Relaxed surfaces of Ni4GaN (Cmmm)

Miller indices refer to the conventional cell with roughly a = 3.8 Å, b = 18.1 Å, c = 3.7 Å. A slab's termination, or an adsorbate's site, needn't be the most stable one. Unless it was free, the lattice is the bulk crystal's, which may come from another functional.

A (010) slab (4 Ga, 4 N and 16 Ni atoms), relaxed in r2SCAN:
24
Lattice="3.6658 0 0 0 3.7579 0 0 0 30.1949" pbc="T T F"
N 1.833 0 6.931
Ni 0 0 7.153
Ni 1.833 1.879 7.176
Ni 1.833 0 8.866
Ga 0 1.879 8.883
Ni 0 0 10.546
Ni 1.833 1.879 10.547
Ni 1.833 0 12.243
Ga 0 1.879 12.195
Ni 0 0 14.065
N 1.833 0 14.111
Ni 1.833 1.879 14.063
Ni 1.833 0 16.132
Ni 0 1.879 16.129
N 1.833 1.879 16.083
Ga 0 0 18
Ni 1.833 1.879 17.952
Ni 1.833 0 19.648
Ni 0 1.879 19.649
Ga 0 0 21.312
Ni 1.833 1.879 21.329
Ni 1.833 0 23.02
Ni 0 1.879 23.042
N 1.833 1.879 23.264
